Relaxed point defects in Cu2CdGeTe2S2 (C2)

Each is one defect in a periodic cell, named by the atoms that it adds and removes. Nearby atoms may have rearranged, and its site needn't be the most stable one. Unless it was free, the lattice is the bulk crystal's, which may come from another functional.

Cd in place of one Ge atom (Cd7Cu12Ge5S12Te12, charge -1, atomic moments summing to 0.8 μB), relaxed in r2SCAN:
48
Lattice="3.6877 -8.7462 5.2422 3.6877 8.7462 5.2422 -5.1286 0 10.4912" pbc="T T T"
S 0.857 1.469 2.087
Cu 1.349 -2.951 3.722
Cu 1.4 2.971 3.667
Te -0.411 -1.36 4.699
Cd 3.565 -0.151 5.223
Cd 3.676 5.732 5.243
Te 1.637 -4.296 5.936
Te 1.52 1.647 5.926
Cu -0.205 -0.05 6.897
S 4.273 -1.527 7.274
S -1.949 1.398 7.326
S 4.3 4.347 7.346
Cd 2.413 -8.51 7.852
Ge 2.408 -2.719 7.867
Ge 2.405 3.151 7.865
S 0.518 4.352 8.398
S 0.542 -1.533 8.468
Cu 5.018 -0.029 8.836
Cu -1.232 -2.918 8.921
Cu -1.203 2.911 8.874
Te 3.167 -4.305 9.791
Te -3.005 -1.281 9.823
Te 3.287 1.651 9.806
Cd 1.026 -6.058 10.423
Cd 1.252 -0.154 10.517
Cd 1.142 5.746 10.498
Te 5.234 -1.368 11.024
Te -0.854 1.61 11.117
Te -0.995 -4.228 11.166
Cu 3.47 -2.971 12
Cu -2.656 -0.007 12.058
Cu 3.412 2.974 12.065
S 1.754 -1.55 12.606
S 1.689 4.362 12.595
Ge -0.157 -8.523 13.111
Ge -0.149 -2.723 13.105
Ge -0.161 3.138 13.111
S -2.05 -1.547 13.616
S 3.972 1.462 13.633
S -2.008 4.363 13.628
Cu 2.346 -0.001 14.157
Te 0.682 -4.222 15.053
Te 0.54 1.612 15.102
Cd -1.344 -6.046 15.8
Te 2.687 -1.274 16.394
Cu 0.915 -2.918 17.3
Cu 0.887 2.906 17.347
S 1.638 1.404 18.9

Ge in place of one S atom (Cd6Cu12Ge7S11Te12, charge -2), relaxed in r2SCAN:
48
Lattice="3.6877 -8.7462 5.2422 3.6877 8.7462 5.2422 -5.1286 0 10.4912" pbc="T T T"
Ge 0.928 1.432 2.203
Cu 1.303 -2.916 3.696
Cu 1.365 3.154 3.699
Te -0.57 -1.356 4.562
Cd 3.597 -0.15 5.215
Cd 3.718 5.765 5.343
Cd 3.691 -6.149 5.382
Te 1.555 1.704 5.812
Te 1.593 -4.23 5.916
Cu -0.188 0.002 6.736
S 4.279 -1.508 7.313
S -1.953 1.402 7.302
S 4.298 4.306 7.377
Ge 2.393 -2.707 7.846
Ge 2.509 -8.382 7.855
Ge 2.383 3.092 7.873
S 0.521 -1.473 8.358
S 0.471 4.294 8.395
Cu -1.186 -2.931 8.818
Cu 5.044 -0.048 8.902
Cu -1.25 2.874 8.897
Te -2.965 -1.317 9.747
Te 3.273 1.605 9.836
Te 3.168 -4.145 9.876
Cd 1.109 -6.005 10.417
Cd 1.167 -0.143 10.478
Cd 1.091 5.647 10.492
Te -0.968 -4.207 11.12
Te -0.947 1.583 11.147
Te 5.29 -1.282 11.2
Cu -2.698 -0.194 12.023
Cu 3.488 -2.864 12.133
Cu 3.522 2.882 12.106
S 1.716 -1.497 12.595
S 1.744 4.266 12.562
Ge -0.176 -8.509 13.085
Ge -0.13 -2.753 13.134
Ge -0.183 3.145 13.098
S -2.03 -1.591 13.632
S 4.119 1.338 13.66
S -1.974 4.453 13.67
Cu 2.366 -0.023 14.186
Te 0.625 -4.276 15.069
Te 0.579 1.622 15.065
Te 2.684 -1.312 16.397
Cu 0.877 -2.934 17.279
Cu 0.906 2.921 17.289
S 1.611 1.401 18.831

Ge in place of one S atom (Cd6Cu12Ge7S11Te12, charge -1, atomic moments summing to 0.6 μB), relaxed in r2SCAN:
48
Lattice="3.6877 -8.7462 5.2422 3.6877 8.7462 5.2422 -5.1286 0 10.4912" pbc="T T T"
Ge 0.89 1.467 2.161
Cu 1.272 -2.904 3.654
Cu 1.463 3.114 3.783
Te -0.569 -1.338 4.559
Cd 3.639 -0.159 5.24
Cd 3.669 -6.082 5.345
Cd 3.697 5.751 5.324
Te 1.566 -4.206 5.89
Te 1.576 1.642 5.897
Cu -0.221 -0.027 6.768
S 4.274 -1.518 7.339
S -1.961 1.395 7.319
S 4.298 4.294 7.348
Ge 2.475 -8.427 7.835
Ge 2.377 -2.71 7.836
Ge 2.391 3.114 7.885
S 0.504 -1.493 8.38
S 0.481 4.295 8.393
Cu -1.221 -2.915 8.886
Cu 5.034 -0.023 8.895
Cu -1.262 2.898 8.881
Te 3.166 -4.223 9.811
Te -3.009 -1.273 9.813
Te 3.255 1.615 9.829
Cd 1.074 -6.038 10.433
Cd 1.166 -0.154 10.474
Cd 1.086 5.658 10.498
Te -0.973 -4.218 11.138
Te -0.901 1.637 11.135
Te 5.259 -1.296 11.176
Cu 3.477 -2.935 12.075
Cu -2.552 -0.099 12.072
Cu 3.493 2.901 12.09
S 1.728 -1.535 12.561
S 1.746 4.306 12.592
Ge -0.185 -8.507 13.101
Ge -0.132 -2.748 13.118
Ge -0.15 3.148 13.12
S 4.13 1.346 13.625
S -1.969 4.44 13.643
S -2.03 -1.591 13.659
Cu 2.403 -0.05 14.137
Te 0.628 -4.253 15.052
Te 0.616 1.596 15.056
Te 2.678 -1.302 16.4
Cu 0.868 -2.924 17.271
Cu 0.91 2.903 17.282
S 1.609 1.41 18.848

Ge in place of one Te atom (Cd6Cu12Ge7S12Te11, charge -2), relaxed in r2SCAN:
48
Lattice="3.6877 -8.7462 5.2422 3.6877 8.7462 5.2422 -5.1286 0 10.4912" pbc="T T T"
S 0.71 1.472 2.158
Cu 1.344 3.068 3.618
Cu 1.267 -2.907 3.682
Te -0.511 -1.229 4.475
Cd 3.591 -0.05 5.17
Cd 3.676 -6.002 5.329
Cd 3.622 5.648 5.253
Te 1.63 -4.171 5.946
Te 1.524 1.69 5.896
Cu -0.222 -0.024 6.778
S 4.261 -1.474 7.155
S -1.959 1.398 7.351
S 4.302 4.287 7.36
Ge 2.406 3.091 7.908
Ge 2.485 -2.727 7.97
S 0.518 -1.496 8.373
S 0.5 4.255 8.474
Cu -1.221 -2.906 8.923
Cu 4.953 -0.127 8.858
Cu -1.257 2.865 8.951
Ge 3.556 -4.081 9.717
Te -3.087 -1.313 9.828
Te 3.283 1.597 9.883
Cd 1.184 -0.207 10.475
Cd 1.202 5.736 10.48
Cd 1.513 -5.538 10.648
Te 4.853 -1.84 10.881
Te -0.982 -4.228 11.185
Te -0.912 1.569 11.167
Cu 3.079 -3.367 12.017
Cu -2.782 0.002 12.063
Cu 3.577 2.907 12.172
S 1.738 -1.551 12.641
S 1.804 4.338 12.566
Ge 6.002 0.261 12.844
Ge -0.169 -8.517 13.109
Ge -0.211 -2.678 13.129
Ge -0.091 3.158 13.073
S -2.109 -1.509 13.63
S -1.975 4.338 13.562
S 4.323 1.589 13.852
Cu 2.58 0.098 14.142
Te 0.651 1.629 15.049
Te 0.632 -4.229 15.056
Te 2.739 -1.277 16.378
Cu 0.918 -2.887 17.267
Cu 0.915 2.855 17.362
S 1.589 1.337 18.945

Ge in place of one Te atom (Cd6Cu12Ge7S12Te11, charge -1, atomic moments summing to 0.7 μB), relaxed in r2SCAN:
48
Lattice="3.6877 -8.7462 5.2422 3.6877 8.7462 5.2422 -5.1286 0 10.4912" pbc="T T T"
S 0.624 1.49 2.145
Cu 1.287 -2.912 3.671
Cu 1.345 3.009 3.689
Te -0.487 -1.249 4.508
Cd 3.626 -0.086 5.175
Cd 3.66 -5.987 5.264
Te 1.619 -4.183 5.942
Te 1.534 1.652 5.913
Cu -0.235 -0.043 6.827
S 4.267 -1.477 7.202
S -1.965 1.398 7.308
S 4.32 4.292 7.348
Ge 2.421 3.108 7.889
Ge 2.507 -2.77 7.978
S 0.53 -1.553 8.372
S 0.499 4.247 8.466
Cu -1.241 -2.915 8.944
Cu 4.977 -0.106 8.886
Cu -1.27 2.856 8.915
Ge 3.552 -4.055 9.816
Te -3.069 -1.283 9.828
Te 3.268 1.608 9.851
Cd 1.154 -0.182 10.433
Cd 1.176 5.72 10.491
Cd 1.505 -5.588 10.563
Te 5.012 -1.682 10.982
Te -0.958 -4.245 11.176
Te -0.938 1.586 11.157
Cu 3.21 -3.203 12.099
Cu -2.822 0.063 12.072
Cu 3.545 2.913 12.142
S 1.712 -1.526 12.597
S 1.782 4.331 12.578
Ge 6.004 0.221 12.945
Ge -0.163 -8.524 13.084
Ge -0.214 -2.677 13.115
Ge -0.11 3.145 13.072
S -2.114 -1.495 13.605
S -2.008 4.33 13.579
S 4.263 1.522 13.773
Cu 2.526 0.059 14.115
Te 0.634 -4.225 15.043
Te 0.654 1.623 15.044
Cd -1.444 5.643 15.725
Te 2.711 -1.291 16.374
Cu 0.89 -2.903 17.278
Cu 0.931 2.862 17.345
S 1.603 1.338 18.914

Ge in place of one Cu atom (Cd6Cu11Ge7S12Te12, charge +3), relaxed in r2SCAN:
48
Lattice="3.6877 -8.7462 5.2422 3.6877 8.7462 5.2422 -5.1286 0 10.4912" pbc="T T T"
S 0.675 1.419 2.123
Cu 1.298 -2.905 3.661
Cu 1.404 2.91 3.689
Te -0.463 -1.297 4.611
Cd 3.679 -0.05 5.347
Cd 3.582 5.611 5.334
Te 1.571 -4.22 5.894
Te 1.545 1.63 5.944
Cu -0.226 -0.009 6.856
S 4.288 -1.522 7.33
S -1.947 1.414 7.343
S 4.293 4.286 7.368
Ge 2.405 -2.711 7.84
Ge 2.341 -8.622 7.881
Ge 2.384 3.127 7.89
S 0.499 -1.543 8.373
S 0.497 4.319 8.424
Cu -1.287 2.97 8.835
Cu -1.155 -3.022 8.921
Cu 4.963 -0.01 8.885
Te -3.083 -1.389 9.719
Te 3.252 -4.238 9.776
Te 3.212 1.635 9.842
Cd 1.252 -0.254 10.425
Cd 1.151 -5.957 10.482
Cd 1.112 5.711 10.489
Te 5.233 -1.32 11.124
Te -0.832 1.683 11.107
Te -1.004 -4.268 11.174
Ge -2.701 0.018 11.956
Cu 3.476 -2.992 12.052
Cu 3.464 2.909 12.095
S 1.78 -1.522 12.573
S 1.718 4.313 12.581
Ge -0.085 -2.727 13.041
Ge -0.199 -8.427 13.051
Ge -0.141 3.178 13.24
S 4.224 1.411 13.634
S -2.044 4.345 13.645
S -2.082 -1.505 13.658
Cu 2.508 -0.016 14.123
Te 0.66 -4.156 15.08
Te 0.708 1.58 15.084
Cd -1.446 -5.902 15.683
Te 2.702 -1.289 16.421
Cu 0.909 -2.911 17.339
Cu 0.879 2.86 17.341
S 1.589 1.395 18.926

Ge in place of one Cu atom (Cd6Cu11Ge7S12Te12, charge +1), loosely relaxed in r2SCAN:
48
Lattice="3.6877 -8.7462 5.2422 3.6877 8.7462 5.2422 -5.1286 0 10.4912" pbc="T T T"
Cu 1.37 -2.939 3.629
Cu 1.31 2.976 3.732
Te -0.396 -1.229 4.462
Cd 3.735 -0.155 5.312
Cd 3.704 5.697 5.265
Te 1.447 -4.154 5.919
Te 1.594 1.583 5.893
Cu -0.201 -0.053 6.786
S 3.966 -6.909 7.287
S -1.92 1.376 7.288
S 4.323 4.304 7.334
S 4.32 -1.557 7.361
Ge 2.331 -8.407 7.838
Ge 2.432 3.107 7.84
Ge 2.405 -2.705 7.862
S 0.514 -1.514 8.385
S 0.555 4.285 8.409
Cu -1.158 2.839 8.841
Cu -1.163 -2.999 8.858
Cu 5.005 -0.034 8.911
Te -2.982 -1.312 9.762
Te 3.211 1.592 9.812
Te 3.204 -4.155 9.871
Cd 1.199 5.738 10.447
Cd 1.13 -5.967 10.455
Cd 1.168 -0.23 10.503
Te -0.967 -4.234 11.162
Te 5.311 -1.274 11.164
Te -0.98 1.545 11.169
Cu 3.56 -2.924 12.12
Cu 3.412 2.882 12.066
Ge -3.024 0.016 12.272
S 1.806 -1.539 12.612
S 1.678 4.296 12.551
Ge -0.15 -8.494 13.067
Ge 0.013 -2.829 13.133
Ge -0.195 3.121 13.152
S 4.1 1.406 13.649
S -2.064 4.319 13.667
S -1.831 -1.739 13.813
Cu 2.432 -0.045 14.202
Te 0.78 -4.313 15.093
Te 0.663 1.612 15.078
Cd -1.575 -5.755 15.5
Te 2.724 -1.336 16.418
Cu 0.922 -2.955 17.325
Cu 0.918 2.894 17.322
S 1.61 1.364 18.854

Ge in place of one Cu atom (Cd6Cu11Ge7S12Te12, charge +2, atomic moments summing to 0.7 μB), loosely relaxed in r2SCAN:
48
Lattice="3.6877 -8.7462 5.2422 3.6877 8.7462 5.2422 -5.1286 0 10.4912" pbc="T T T"
S 0.443 1.641 2.093
Cu 1.328 -2.945 3.652
Cu 1.332 2.957 3.712
Te -0.418 -1.264 4.542
Cd 3.717 -0.114 5.339
Cd 3.662 5.673 5.286
Te 1.505 -4.198 5.928
Te 1.582 1.602 5.912
Cu -0.206 -0.021 6.823
S -1.935 1.395 7.306
S 4.306 4.297 7.339
S 4.312 -1.543 7.361
Ge 2.347 -8.514 7.869
Ge 2.407 -2.707 7.86
Ge 2.414 3.118 7.86
S 0.509 -1.523 8.381
S 0.539 4.314 8.411
Cu -1.206 2.914 8.811
Cu -1.15 -3.01 8.883
Cu 4.999 -0.021 8.903
Te -3.014 -1.335 9.716
Te 3.212 -4.187 9.84
Te 3.216 1.609 9.821
Cd 1.128 -5.95 10.471
Cd 1.198 -0.233 10.474
Cd 1.159 5.724 10.479
Te -0.916 1.627 11.114
Te -0.996 -4.24 11.173
Te 5.281 -1.293 11.153
Cu 3.516 -2.941 12.095
Ge -2.838 0.014 12.088
Cu 3.437 2.883 12.09
S 1.771 -1.538 12.594
S 1.701 4.297 12.571
Ge -0.175 -8.47 13.049
Ge -0.057 -2.784 13.104
Ge -0.178 3.147 13.178
S 4.168 1.403 13.653
S -2.064 4.327 13.656
S -1.938 -1.672 13.8
Cu 2.461 -0.021 14.138
Te 0.728 -4.25 15.082
Te 0.671 1.602 15.067
Cd -1.519 -5.839 15.598
Te 2.704 -1.308 16.398
Cu 0.918 -2.935 17.33
Cu 0.894 2.875 17.328
S 1.605 1.381 18.88

Ge in place of one Cd atom (Cd5Cu12Ge7S12Te12, charge +2), relaxed in r2SCAN:
48
Lattice="3.6877 -8.7462 5.2422 3.6877 8.7462 5.2422 -5.1286 0 10.4912" pbc="T T T"
S 0.614 1.472 1.979
Cu 1.362 2.903 3.592
Cu 1.322 -2.924 3.676
Te -0.445 -1.251 4.564
Te 1.695 -4.3 5.851
Te 1.559 1.625 5.89
Cu -0.214 -0.012 6.85
S 4.351 -1.481 7.334
S -1.941 1.405 7.37
S 4.271 4.318 7.352
Ge 2.364 -8.543 7.808
Ge 2.482 -2.684 7.874
Ge 2.366 3.141 7.855
S 0.536 -1.565 8.343
S 0.476 4.319 8.416
Cu -1.185 -2.962 8.909
Cu 5.049 0.039 8.922
Cu -1.257 2.906 8.965
Te 3.244 -4.241 9.798
Te -2.987 -1.333 9.84
Te 3.185 1.599 9.786
Cd 1.129 -5.993 10.49
Cd 1.128 -0.205 10.494
Cd 1.125 5.71 10.493
Te 5.236 -1.337 11.134
Te -0.988 -4.244 11.173
Te -0.935 1.595 11.188
Cu 3.507 2.905 12.011
Cu 3.435 -2.976 12.067
Cu -2.791 0.026 12.057
S 1.721 -1.569 12.642
S 1.779 4.321 12.567
Ge -0.227 -2.687 13.097
Ge -0.114 3.14 13.117
Ge -0.11 -8.54 13.167
S 4.198 1.406 13.608
S -2.017 4.319 13.624
S -2.089 -1.484 13.65
Cu 2.467 -0.007 14.124
Te 0.558 -4.3 15.123
Te 0.692 1.626 15.082
Ge -1.437 -5.988 15.737
Cd -1.436 -0.104 15.738
Cd -1.439 5.678 15.734
Te 2.699 -1.248 16.411
Cu 0.93 -2.927 17.293
Cu 0.89 2.902 17.377
S 1.642 1.48 18.999

Cu in place of one Cd atom (Cd11Cu25Ge12S24Te24, charge -1), relaxed in r2SCAN:
96
Lattice="1.1234 8.7462 10.4878 -1.1234 8.7462 -10.4878 -12.5039 5.8308 0.0067" pbc="T T T"
Cu -4.951 11.696 -8.907
Cu -11.312 14.632 -8.878
S -6.737 13.055 -8.41
Ge -2.361 9.025 -7.924
Ge -8.658 11.903 -7.872
S -4.288 10.155 -7.35
S -10.558 13.097 -7.342
Cu -6.026 8.738 -6.845
Cu -12.287 11.67 -6.839
Te -1.568 7.495 -5.95
Te -7.833 10.366 -5.926
Cd -3.672 11.529 -5.257
Cd -9.944 14.427 -5.214
Te -5.799 7.454 -4.568
Te -12.053 10.373 -4.568
Te -5.788 13.267 -4.555
Te -12.055 16.201 -4.598
Cu -1.339 14.572 -3.652
Cu -7.592 17.472 -3.65
Cu -1.327 8.725 -3.649
Cu -7.593 11.627 -3.644
S -3.074 4.328 -3.157
S -3.073 10.141 -3.155
S -9.329 18.9 -3.158
S -9.341 7.248 -3.129
S -9.338 13.03 -3.132
S -3.063 16.005 -3.139
Ge -4.975 8.965 -2.603
Ge -11.226 11.827 -2.564
Ge -4.96 14.812 -2.618
Ge -11.227 17.713 -2.636
S -0.613 7.221 -2.089
S -6.887 10.14 -2.068
S -0.615 13.066 -2.09
S -6.875 15.973 -2.082
Cu -8.667 8.778 -1.554
Cu -2.347 11.639 -1.592
Cu -8.603 14.541 -1.584
Cu -2.325 5.771 -1.535
Te -4.124 7.427 -0.665
Te -4.14 13.279 -0.668
Te -10.398 16.195 -0.68
Te -10.583 10.221 -0.621
Cd -6.239 5.699 0
Cu -12.502 8.529 0.006
Cd -6.252 11.532 0.003
Cd -12.501 14.428 0.008
Cd -6.257 17.374 -0.002
Cd -12.503 20.3 0.003
Te -1.923 4.394 0.624
Te -8.342 7.446 0.677
Te -2.102 10.361 0.684
Te -8.38 13.25 0.673
Te -2.108 16.215 0.66
Te -8.366 19.114 0.674
Cu -10.18 11.591 1.534
Cu -3.898 8.716 1.597
Cu -3.888 14.571 1.599
Cu -10.157 17.47 1.598
S -11.934 7.342 1.928
S -5.63 10.145 2.095
S -11.887 13.049 2.096
S -5.642 15.977 2.085
S -11.89 18.898 2.095
Ge -1.277 5.998 2.566
Ge -7.534 8.967 2.63
Ge -1.277 11.882 2.638
Ge -7.545 14.79 2.613
S -3.164 7.201 3.14
S -9.433 10.148 3.158
S -3.173 13.074 3.165
S -9.438 15.974 3.164
Cu -11.188 8.721 3.582
Cu -4.902 5.792 3.656
Cu -4.912 11.655 3.656
Cu -11.183 14.557 3.663
Te -0.449 4.539 4.566
Te -6.706 7.431 4.574
Te -0.449 10.378 4.605
Te -6.718 13.282 4.575
Cd -2.55 8.595 5.22
Cd -8.847 11.555 5.248
Cd -2.536 14.485 5.243
Cd -8.826 17.368 5.263
Te -4.663 10.351 5.914
Te -10.934 13.319 5.958
Cu -6.486 14.577 6.838
Cu -0.189 11.658 6.909
Ge -3.843 11.885 7.861
Ge -10.145 14.862 7.925
S -5.747 13.068 8.391
S 0.549 10.265 8.558
Cu -1.186 8.796 8.891
Cu -7.496 11.665 8.895
Te -3.029 10.372 9.818
Te -9.277 13.309 9.833
